Relaxed structures from a DFT study of Si at the (11-24)[1-100] symmetric tilt grain boundary in hcp Ru

They can include metastable forms and reference structures, such as a clean host or a free molecule. Learned potentials proposed many of the starting structures, and made any amorphous part.

A slab (120 Ru and 1 Si atoms, net moment 6.3 μB), relaxed in r2SCAN with the first 20 atoms held:
121
Lattice="4.6836 -6.8859 0 4.6836 6.8859 0 0 0 37.31" pbc="T T F"
Ru 4.282 -0.715 16.455
Ru 2.748 2.728 16.455
Ru 7.431 2.728 16.455
Ru 4.282 6.171 16.455
Ru 5.079 -5.176 17.073
Ru 1.951 -1.733 17.073
Ru 6.635 -1.733 17.073
Ru 5.079 1.71 17.073
Ru 4.288 -2.728 18.237
Ru 2.741 0.715 18.237
Ru 7.425 0.715 18.237
Ru 4.289 4.158 18.237
Ru 5.077 -5.18 19.399
Ru 1.953 -1.737 19.399
Ru 6.638 -1.737 19.399
Ru 5.076 1.706 19.399
Ru 4.279 -0.718 20.015
Ru 2.751 2.725 20.015
Ru 7.434 2.725 20.015
Ru 4.279 6.168 20.015
Si 6.507 -0.711 5.871
Ru 7.46 1.643 6.434
Ru 4.293 -1.733 6.452
Ru 2.726 1.711 6.49
Ru 4.247 5.247 6.452
Ru 1.955 -2.78 7.247
Ru 6.655 -2.767 7.241
Ru 5.02 0.703 7.247
Ru 5.081 -6.185 7.278
Ru 4.323 -3.805 7.95
Ru 2.725 -0.385 7.968
Ru 4.305 3.11 7.95
Ru 7.425 -0.36 8.117
Ru 5.078 -1.445 8.848
Ru 6.635 1.999 8.832
Ru 5.086 5.454 8.849
Ru 1.949 1.998 8.873
Ru 4.315 -5.928 9.726
Ru 2.737 -2.523 9.678
Ru 7.415 -2.506 9.708
Ru 4.285 0.936 9.71
Ru 5.076 -3.566 10.534
Ru 1.959 -0.137 10.539
Ru 5.071 3.31 10.516
Ru 6.628 -0.138 10.574
Ru 4.294 -1.19 11.353
Ru 2.735 2.249 11.372
Ru 7.413 2.253 11.359
Ru 4.297 5.695 11.36
Ru 5.092 -5.693 12.221
Ru 1.943 -2.252 12.206
Ru 6.627 -2.249 12.22
Ru 5.084 1.202 12.218
Ru 4.302 -3.312 13.047
Ru 2.727 0.129 13.05
Ru 7.414 0.134 13.059
Ru 4.303 3.578 13.052
Ru 5.073 -0.923 13.898
Ru 1.956 2.519 13.9
Ru 6.638 2.519 13.896
Ru 5.077 5.964 13.895
Ru 4.259 -5.427 14.68
Ru 2.771 -1.987 14.675
Ru 7.454 -1.986 14.677
Ru 4.259 1.456 14.677
Ru 5.047 -3.056 15.61
Ru 1.982 0.386 15.613
Ru 6.666 0.385 15.612
Ru 5.048 3.829 15.611
Ru 5.046 -3.054 20.855
Ru 1.984 0.389 20.855
Ru 6.667 0.389 20.855
Ru 5.046 3.832 20.855
Ru 4.259 -5.437 21.796
Ru 2.771 -1.994 21.796
Ru 7.455 -1.994 21.796
Ru 4.259 1.449 21.796
Ru 5.075 -0.932 22.577
Ru 1.956 2.511 22.577
Ru 6.639 2.511 22.577
Ru 5.075 5.954 22.577
Ru 4.304 -3.317 23.426
Ru 2.726 0.126 23.426
Ru 7.41 0.126 23.426
Ru 4.304 3.569 23.427
Ru 5.084 -5.683 24.243
Ru 1.946 -2.24 24.243
Ru 6.63 -2.24 24.243
Ru 5.083 1.203 24.243
Ru 4.294 -1.198 25.111
Ru 2.736 2.245 25.111
Ru 7.42 2.245 25.111
Ru 4.295 5.688 25.111
Ru 5.077 -3.579 25.938
Ru 1.952 -0.136 25.938
Ru 6.636 -0.136 25.938
Ru 5.077 3.307 25.938
Ru 4.3 -5.955 26.77
Ru 2.729 -2.512 26.77
Ru 7.413 -2.512 26.77
Ru 4.3 0.931 26.77
Ru 5.08 -1.442 27.603
Ru 1.95 2.002 27.603
Ru 6.633 2.001 27.603
Ru 5.08 5.444 27.603
Ru 4.287 -3.831 28.451
Ru 2.743 -0.389 28.452
Ru 7.426 -0.389 28.452
Ru 4.287 3.055 28.451
Ru 5.058 -6.191 29.32
Ru 1.971 -2.748 29.319
Ru 6.654 -2.748 29.319
Ru 5.058 0.694 29.32
Ru 4.313 -1.701 30.047
Ru 2.717 1.742 30.047
Ru 7.4 1.742 30.047
Ru 4.313 5.185 30.047
Ru 5.083 -4.108 30.817
Ru 1.948 -0.663 30.817
Ru 6.632 -0.663 30.817
Ru 5.083 2.778 30.817

A slab (119 Ru and 1 Si atoms, net moment 6.9 μB), relaxed in r2SCAN with the first 20 atoms held:
120
Lattice="4.6836 -6.8859 0 4.6836 6.8859 0 0 0 37.31" pbc="T T F"
Ru 4.282 -0.715 16.455
Ru 2.748 2.728 16.455
Ru 7.431 2.728 16.455
Ru 4.282 6.171 16.455
Ru 5.079 -5.176 17.073
Ru 1.951 -1.733 17.073
Ru 6.635 -1.733 17.073
Ru 5.079 1.71 17.073
Ru 4.288 -2.728 18.237
Ru 2.741 0.715 18.237
Ru 7.425 0.715 18.237
Ru 4.289 4.158 18.237
Ru 5.077 -5.18 19.399
Ru 1.953 -1.737 19.399
Ru 6.638 -1.737 19.399
Ru 5.076 1.706 19.399
Ru 4.279 -0.718 20.015
Ru 2.751 2.725 20.015
Ru 7.434 2.725 20.015
Ru 4.279 6.168 20.015
Ru 4.288 -1.723 6.493
Ru 2.744 1.719 6.493
Ru 7.428 1.719 6.493
Ru 4.288 5.163 6.493
Ru 5.06 -6.206 7.266
Ru 1.971 -2.763 7.266
Ru 6.654 -2.763 7.266
Ru 5.06 0.68 7.266
Ru 4.314 -3.808 7.983
Ru 2.716 -0.365 7.982
Ru 7.399 -0.365 7.982
Ru 4.314 3.078 7.983
Ru 5.087 -1.439 8.863
Ru 1.945 2.004 8.863
Ru 6.628 2.004 8.863
Ru 5.087 5.447 8.863
Ru 4.294 -5.951 9.701
Ru 2.737 -2.508 9.701
Ru 7.42 -2.508 9.701
Ru 4.294 0.935 9.701
Ru 5.073 -3.574 10.542
Ru 1.958 -0.131 10.541
Ru 6.641 -0.131 10.541
Ru 5.073 3.312 10.542
Ru 4.296 -1.192 11.364
Ru 2.735 2.251 11.364
Ru 7.419 2.251 11.364
Ru 4.296 5.694 11.364
Ru 5.087 -5.692 12.215
Ru 1.944 -2.248 12.215
Ru 6.628 -2.248 12.215
Ru 5.087 1.194 12.215
Ru 4.302 -3.312 13.053
Ru 2.729 0.131 13.053
Ru 7.412 0.131 13.053
Ru 4.302 3.574 13.053
Ru 5.075 -0.923 13.898
Ru 1.955 2.52 13.898
Ru 6.639 2.52 13.898
Ru 5.075 5.963 13.898
Ru 4.259 -5.429 14.676
Ru 2.771 -1.987 14.676
Ru 7.455 -1.987 14.677
Ru 4.259 1.457 14.677
Ru 5.048 -3.056 15.612
Ru 1.982 0.387 15.612
Ru 6.666 0.386 15.612
Ru 5.048 3.83 15.612
Ru 5.047 -3.055 20.858
Ru 1.984 0.385 20.857
Ru 6.667 0.389 20.854
Ru 5.047 3.831 20.855
Ru 4.259 -5.435 21.793
Ru 2.774 -1.992 21.795
Ru 7.455 -1.993 21.795
Ru 4.261 1.448 21.797
Ru 5.075 -0.933 22.578
Ru 1.958 2.511 22.578
Ru 6.638 2.513 22.575
Ru 5.076 5.956 22.574
Ru 4.305 -3.318 23.429
Ru 2.728 0.125 23.428
Ru 7.411 0.128 23.419
Ru 4.303 3.569 23.425
Ru 5.089 -5.684 24.238
Ru 6.632 -2.24 24.243
Ru 5.083 1.2 24.247
Ru 1.946 -2.248 24.251
Ru 4.299 -1.199 25.12
Ru 2.737 2.243 25.109
Ru 7.418 2.247 25.108
Ru 4.294 5.689 25.11
Ru 5.08 -3.581 25.945
Ru 1.958 -0.134 25.939
Ru 6.627 -0.137 25.917
Ru 5.079 3.302 25.94
Ru 4.312 -5.946 26.747
Ru 2.73 -2.518 26.78
Ru 7.41 -2.513 26.784
Ru 4.3 0.924 26.768
Ru 5.084 -1.446 27.619
Ru 1.952 2.004 27.611
Ru 6.638 1.997 27.618
Ru 5.083 5.442 27.605
Ru 7.438 -0.372 28.38
Ru 4.285 -3.842 28.469
Ru 2.745 -0.4 28.464
Ru 4.285 3.078 28.454
Ru 5.065 -6.194 29.288
Ru 6.653 -2.778 29.337
Ru 1.957 -2.747 29.335
Ru 5.047 0.7 29.277
Ru 4.322 5.196 30.04
Ru 4.3 -1.738 30.074
Ru 2.729 1.729 30.067
Ru 7.389 1.738 30.085
Si 6.592 -0.672 30.629
Ru 5.091 -4.181 30.823
Ru 1.939 -0.636 30.826
Ru 5.052 2.785 30.824

A slab (120 Ru and 1 Si atoms, net moment 6.5 μB), relaxed in r2SCAN with the first 20 atoms held:
121
Lattice="4.6836 -6.8859 0 4.6836 6.8859 0 0 0 37.31" pbc="T T F"
Ru 4.282 -0.715 16.455
Ru 2.748 2.728 16.455
Ru 7.431 2.728 16.455
Ru 4.282 6.171 16.455
Ru 5.079 -5.176 17.073
Ru 1.951 -1.733 17.073
Ru 6.635 -1.733 17.073
Ru 5.079 1.71 17.073
Ru 4.288 -2.728 18.237
Ru 2.741 0.715 18.237
Ru 7.425 0.715 18.237
Ru 4.289 4.158 18.237
Ru 5.077 -5.18 19.399
Ru 1.953 -1.737 19.399
Ru 6.638 -1.737 19.399
Ru 5.076 1.706 19.399
Ru 4.279 -0.718 20.015
Ru 2.751 2.725 20.015
Ru 7.434 2.725 20.015
Ru 4.279 6.168 20.015
Ru 4.287 -1.723 6.493
Ru 2.744 1.72 6.493
Ru 7.427 1.72 6.493
Ru 4.287 5.163 6.493
Ru 5.06 -6.206 7.266
Ru 1.97 -2.763 7.266
Ru 6.654 -2.763 7.266
Ru 5.06 0.68 7.266
Ru 4.314 -3.807 7.983
Ru 2.715 -0.365 7.982
Ru 7.399 -0.365 7.982
Ru 4.314 3.079 7.983
Ru 5.087 -1.439 8.863
Ru 1.944 2.005 8.863
Ru 6.628 2.005 8.863
Ru 5.087 5.447 8.863
Ru 4.294 -5.95 9.701
Ru 2.736 -2.508 9.701
Ru 7.42 -2.508 9.701
Ru 4.294 0.935 9.701
Ru 5.073 -3.574 10.542
Ru 1.957 -0.13 10.541
Ru 6.641 -0.13 10.541
Ru 5.073 3.312 10.542
Ru 4.295 -1.191 11.364
Ru 2.735 2.251 11.365
Ru 7.418 2.251 11.365
Ru 4.295 5.694 11.364
Ru 5.087 -5.692 12.215
Ru 1.944 -2.248 12.215
Ru 6.628 -2.248 12.215
Ru 5.087 1.194 12.215
Ru 4.302 -3.311 13.053
Ru 2.729 0.131 13.053
Ru 7.412 0.132 13.053
Ru 4.302 3.574 13.053
Ru 5.075 -0.923 13.898
Ru 1.955 2.52 13.898
Ru 6.639 2.52 13.898
Ru 5.075 5.963 13.898
Ru 4.259 -5.429 14.676
Ru 2.771 -1.987 14.677
Ru 7.455 -1.987 14.677
Ru 4.259 1.457 14.676
Ru 5.048 -3.056 15.612
Ru 1.982 0.387 15.612
Ru 6.666 0.386 15.612
Ru 5.048 3.83 15.612
Ru 5.048 -3.055 20.855
Ru 1.983 0.388 20.855
Ru 6.667 0.389 20.855
Ru 5.046 3.832 20.856
Ru 4.259 -5.438 21.794
Ru 2.77 -1.993 21.798
Ru 7.455 -1.994 21.796
Ru 4.258 1.448 21.795
Ru 5.074 -0.932 22.577
Ru 1.955 2.51 22.578
Ru 6.64 2.513 22.573
Ru 5.075 5.953 22.578
Ru 4.304 -3.318 23.423
Ru 2.724 0.126 23.427
Ru 7.412 0.126 23.429
Ru 4.302 3.568 23.428
Ru 5.081 -5.686 24.246
Ru 1.946 -2.24 24.249
Ru 6.631 -2.238 24.244
Ru 5.086 1.204 24.236
Ru 4.295 -1.199 25.105
Ru 7.424 2.244 25.103
Ru 2.734 2.252 25.107
Ru 4.293 5.684 25.119
Ru 5.079 -3.583 25.93
Ru 1.952 -0.135 25.949
Ru 6.638 -0.136 25.942
Ru 5.072 3.308 25.943
Ru 4.288 0.924 26.738
Ru 4.301 -5.961 26.773
Ru 2.733 -2.506 26.777
Ru 7.411 -2.516 26.794
Ru 5.074 -1.44 27.596
Ru 1.942 2 27.594
Ru 6.653 2.021 27.579
Ru 5.08 5.43 27.625
Ru 4.293 -3.838 28.441
Ru 2.734 -0.397 28.468
Ru 7.424 -0.384 28.466
Ru 4.295 3.052 28.481
Ru 5.085 0.698 29.193
Ru 5.069 -6.212 29.332
Ru 1.982 -2.749 29.35
Ru 6.646 -2.721 29.35
Ru 7.424 1.761 30.034
Ru 4.314 -1.71 30.075
Ru 2.678 1.761 30.061
Ru 4.296 5.166 30.066
Ru 5.064 -4.117 30.82
Ru 1.95 -0.677 30.858
Ru 6.595 -0.586 30.857
Ru 5.118 2.703 30.875
Si 4.164 0.347 31.437

A slab (120 Ru and 1 Si atoms, net moment 4.5 μB), relaxed in r2SCAN with the first 20 atoms held:
121
Lattice="4.6836 -6.8859 0 4.6836 6.8859 0 0 0 37.31" pbc="T T F"
Ru 4.282 -0.715 16.455
Ru 2.748 2.728 16.455
Ru 7.431 2.728 16.455
Ru 4.282 6.171 16.455
Ru 5.079 -5.176 17.073
Ru 1.951 -1.733 17.073
Ru 6.635 -1.733 17.073
Ru 5.079 1.71 17.073
Ru 4.288 -2.728 18.237
Ru 2.741 0.715 18.237
Ru 7.425 0.715 18.237
Ru 4.289 4.158 18.237
Ru 5.077 -5.18 19.399
Ru 1.953 -1.737 19.399
Ru 6.638 -1.737 19.399
Ru 5.076 1.706 19.399
Ru 4.279 -0.718 20.015
Ru 2.751 2.725 20.015
Ru 7.434 2.725 20.015
Ru 4.279 6.168 20.015
Si 6.507 -0.711 5.872
Ru 7.458 1.642 6.433
Ru 4.291 -1.732 6.452
Ru 2.724 1.71 6.488
Ru 4.246 5.25 6.451
Ru 1.955 -2.78 7.247
Ru 6.655 -2.766 7.242
Ru 5.021 0.705 7.246
Ru 5.081 -6.184 7.275
Ru 4.323 -3.805 7.95
Ru 2.724 -0.387 7.969
Ru 4.303 3.11 7.953
Ru 7.424 -0.359 8.118
Ru 5.078 -1.444 8.848
Ru 6.635 2 8.832
Ru 5.085 5.454 8.849
Ru 1.95 1.997 8.871
Ru 4.315 -5.929 9.726
Ru 2.737 -2.523 9.678
Ru 7.414 -2.506 9.708
Ru 4.285 0.936 9.71
Ru 5.076 -3.566 10.534
Ru 1.959 -0.137 10.539
Ru 5.071 3.31 10.517
Ru 6.628 -0.138 10.574
Ru 4.294 -1.19 11.353
Ru 2.736 2.249 11.372
Ru 7.413 2.254 11.359
Ru 4.297 5.695 11.361
Ru 5.092 -5.693 12.221
Ru 1.943 -2.252 12.206
Ru 6.627 -2.249 12.22
Ru 5.084 1.202 12.218
Ru 4.302 -3.312 13.047
Ru 2.727 0.129 13.05
Ru 7.414 0.134 13.06
Ru 4.303 3.578 13.052
Ru 5.073 -0.922 13.898
Ru 1.956 2.519 13.9
Ru 6.637 2.519 13.896
Ru 5.077 5.964 13.895
Ru 4.259 -5.426 14.68
Ru 2.771 -1.987 14.675
Ru 7.454 -1.986 14.677
Ru 4.258 1.456 14.676
Ru 5.047 -3.056 15.61
Ru 1.982 0.386 15.613
Ru 6.666 0.385 15.612
Ru 5.048 3.83 15.611
Ru 5.046 -3.054 20.855
Ru 1.984 0.389 20.855
Ru 6.667 0.389 20.855
Ru 5.046 3.832 20.855
Ru 4.259 -5.437 21.796
Ru 2.771 -1.994 21.796
Ru 7.455 -1.994 21.796
Ru 4.259 1.449 21.796
Ru 5.075 -0.932 22.577
Ru 1.956 2.511 22.577
Ru 6.639 2.511 22.577
Ru 5.075 5.954 22.577
Ru 4.304 -3.317 23.426
Ru 2.726 0.126 23.426
Ru 7.41 0.126 23.426
Ru 4.304 3.569 23.427
Ru 5.084 -5.683 24.243
Ru 1.946 -2.24 24.243
Ru 6.63 -2.24 24.243
Ru 5.083 1.203 24.243
Ru 4.294 -1.198 25.111
Ru 2.736 2.245 25.111
Ru 7.42 2.245 25.111
Ru 4.295 5.688 25.111
Ru 5.077 -3.579 25.938
Ru 1.952 -0.136 25.938
Ru 6.636 -0.136 25.938
Ru 5.077 3.307 25.938
Ru 4.3 -5.955 26.77
Ru 2.729 -2.512 26.77
Ru 7.413 -2.512 26.77
Ru 4.3 0.931 26.77
Ru 5.08 -1.442 27.603
Ru 1.95 2.002 27.603
Ru 6.633 2.001 27.603
Ru 5.08 5.444 27.603
Ru 4.287 -3.831 28.451
Ru 2.743 -0.389 28.452
Ru 7.426 -0.389 28.452
Ru 4.287 3.055 28.451
Ru 5.058 -6.191 29.32
Ru 1.971 -2.748 29.319
Ru 6.654 -2.748 29.319
Ru 5.058 0.694 29.32
Ru 4.313 -1.701 30.047
Ru 2.717 1.742 30.047
Ru 7.4 1.742 30.047
Ru 4.313 5.185 30.047
Ru 5.083 -4.108 30.817
Ru 1.948 -0.664 30.817
Ru 6.632 -0.663 30.817
Ru 5.083 2.778 30.817

A slab (120 Ru and 1 Si atoms, net moment 4.9 μB), relaxed in r2SCAN with the first 20 atoms held:
121
Lattice="4.6836 -6.8859 0 4.6836 6.8859 0 0 0 37.31" pbc="T T F"
Ru 4.282 -0.715 16.455
Ru 2.748 2.728 16.455
Ru 7.431 2.728 16.455
Ru 4.282 6.171 16.455
Ru 5.079 -5.176 17.073
Ru 1.951 -1.733 17.073
Ru 6.635 -1.733 17.073
Ru 5.079 1.71 17.073
Ru 4.288 -2.728 18.237
Ru 2.741 0.715 18.237
Ru 7.425 0.715 18.237
Ru 4.289 4.158 18.237
Ru 5.077 -5.18 19.399
Ru 1.953 -1.737 19.399
Ru 6.638 -1.737 19.399
Ru 5.076 1.706 19.399
Ru 4.279 -0.718 20.015
Ru 2.751 2.725 20.015
Ru 7.434 2.725 20.015
Ru 4.279 6.168 20.015
Ru 4.287 -1.723 6.493
Ru 2.744 1.72 6.493
Ru 7.427 1.72 6.493
Ru 4.287 5.163 6.493
Ru 5.06 -6.206 7.266
Ru 1.97 -2.763 7.266
Ru 6.654 -2.763 7.266
Ru 5.059 0.68 7.266
Ru 4.314 -3.807 7.983
Ru 2.715 -0.365 7.982
Ru 7.399 -0.365 7.982
Ru 4.314 3.079 7.983
Ru 5.087 -1.439 8.863
Ru 1.944 2.005 8.863
Ru 6.628 2.005 8.863
Ru 5.087 5.447 8.863
Ru 4.294 -5.95 9.701
Ru 2.736 -2.508 9.701
Ru 7.42 -2.508 9.701
Ru 4.294 0.935 9.701
Ru 5.073 -3.574 10.542
Ru 1.957 -0.13 10.541
Ru 6.641 -0.13 10.541
Ru 5.073 3.312 10.542
Ru 4.295 -1.191 11.364
Ru 2.735 2.251 11.365
Ru 7.418 2.251 11.365
Ru 4.295 5.694 11.364
Ru 5.087 -5.692 12.215
Ru 1.944 -2.248 12.215
Ru 6.628 -2.248 12.215
Ru 5.087 1.194 12.215
Ru 4.302 -3.311 13.053
Ru 2.729 0.131 13.053
Ru 7.412 0.132 13.053
Ru 4.302 3.574 13.053
Ru 5.075 -0.923 13.898
Ru 1.955 2.52 13.898
Ru 6.639 2.52 13.898
Ru 5.075 5.963 13.898
Ru 4.259 -5.429 14.676
Ru 2.771 -1.987 14.677
Ru 7.455 -1.987 14.677
Ru 4.259 1.457 14.676
Ru 5.048 -3.056 15.612
Ru 1.982 0.387 15.612
Ru 6.666 0.386 15.612
Ru 5.048 3.83 15.612
Ru 5.048 -3.055 20.855
Ru 1.983 0.388 20.855
Ru 6.667 0.389 20.855
Ru 5.046 3.832 20.856
Ru 4.259 -5.438 21.794
Ru 2.77 -1.993 21.798
Ru 7.455 -1.995 21.796
Ru 4.258 1.448 21.795
Ru 5.074 -0.932 22.577
Ru 1.955 2.51 22.578
Ru 6.64 2.513 22.573
Ru 5.075 5.953 22.578
Ru 4.304 -3.318 23.423
Ru 2.724 0.126 23.427
Ru 7.412 0.126 23.429
Ru 4.302 3.568 23.428
Ru 5.081 -5.686 24.246
Ru 1.946 -2.24 24.249
Ru 6.631 -2.238 24.244
Ru 5.086 1.203 24.236
Ru 4.295 -1.199 25.105
Ru 7.425 2.244 25.103
Ru 2.734 2.252 25.107
Ru 4.293 5.684 25.119
Ru 5.079 -3.583 25.93
Ru 1.952 -0.136 25.949
Ru 6.638 -0.136 25.942
Ru 5.072 3.308 25.943
Ru 4.288 0.924 26.737
Ru 4.301 -5.962 26.774
Ru 2.733 -2.506 26.777
Ru 7.411 -2.516 26.793
Ru 5.074 -1.44 27.596
Ru 1.943 2 27.594
Ru 6.654 2.02 27.579
Ru 5.08 5.429 27.625
Ru 4.294 -3.839 28.443
Ru 2.734 -0.397 28.468
Ru 7.424 -0.384 28.467
Ru 4.295 3.052 28.482
Ru 5.084 0.698 29.191
Ru 5.069 -6.213 29.332
Ru 6.645 -2.721 29.348
Ru 1.982 -2.749 29.35
Ru 7.423 1.762 30.038
Ru 4.314 -1.709 30.073
Ru 2.679 1.762 30.062
Ru 4.297 5.165 30.065
Ru 5.062 -4.119 30.822
Ru 1.948 -0.677 30.857
Ru 6.593 -0.583 30.859
Ru 5.117 2.701 30.876
Si 4.164 0.346 31.436
